Relaxed surfaces of BaMg2Sb2 (P-3m1)

Miller indices refer to the conventional cell with roughly a = 4.8 Å, c = 8.1 Å. A slab's termination, or an adsorbate's site, needn't be the most stable one. Unless it was free, the lattice is the bulk crystal's, which may come from another functional.

A (01-11) slab (4 Ba, 8 Mg and 8 Sb atoms), relaxed in r2SCAN+rVV10:
20
Lattice="4.7733 0 0 -2.3866 9.1339 0 0 0 28.998" pbc="T T F"
Mg 2.387 5.155 8.373
Sb 0 6.558 8.69
Ba 2.387 9.129 8.953
Sb 2.387 2.525 9.188
Mg 0 3.889 10.106
Mg 0 6.997 11.567
Sb 2.387 8.416 12.382
Ba 2.387 1.873 12.649
Sb 0 4.45 12.933
Mg 2.387 5.854 13.746
Mg 2.387 8.893 15.252
Sb 2.387 1.162 16.064
Ba 0 3.739 16.349
Sb 2.387 6.33 16.616
Mg 0 7.75 17.431
Mg 2.387 1.724 18.892
Sb 0 3.088 19.81
Ba 2.387 5.617 20.045
Sb 0 8.189 20.308
Mg 0 0.457 20.625

A (01-12) slab (10 Ba, 20 Mg and 20 Sb atoms), relaxed in r2SCAN+rVV10:
50
Lattice="9.5465 0 0 0 11.6057 0 0 0 30.3055" pbc="T T F"
Ba -0.001 11.245 8.046
Sb 2.359 9.032 8.459
Sb 7.186 9.032 8.455
Mg 0 7.546 8.617
Mg 4.773 7.728 8.623
Sb 9.545 5.314 10.23
Sb 4.774 5.429 10.191
Mg 2.368 6.97 10.633
Mg 7.179 6.972 10.628
Ba 2.445 2.944 10.866
Ba 7.102 2.946 10.895
Mg 2.444 10.401 11.001
Mg 7.102 10.4 10.997
Sb -0.001 0.435 11.314
Sb 4.774 0.422 11.359
Sb 2.382 8.428 13.131
Sb 7.164 8.426 13.126
Mg 4.775 10.03 13.445
Mg 9.545 9.999 13.427
Ba -0.001 5.899 13.708
Ba 4.774 5.917 13.697
Mg 4.767 1.742 13.935
Mg 0.006 1.788 13.934
Sb 2.392 3.372 14.273
Sb 7.155 3.357 14.319
Sb 0.005 11.367 15.986
Sb 4.768 11.351 16.033
Mg 7.154 1.33 16.372
Mg 2.393 1.376 16.371
Ba 2.386 8.807 16.609
Ba 7.161 8.825 16.598
Mg 2.385 4.694 16.861
Mg 7.162 4.725 16.879
Sb 4.778 6.296 17.174
Sb 9.542 6.297 17.18
Sb 2.386 2.696 18.946
Sb 7.161 2.684 18.992
Mg 0.058 4.324 19.308
Mg 4.716 4.323 19.305
Ba 0.058 0.172 19.411
Ba 4.715 0.174 19.44
Mg 4.792 7.754 19.673
Mg 9.528 7.752 19.677
Sb 2.386 9.295 20.115
Sb 7.161 9.41 20.075
Mg 2.387 6.996 21.683
Mg 7.16 7.178 21.688
Sb 4.801 5.692 21.846
Sb 9.52 5.691 21.851
Ba 7.161 3.479 22.26
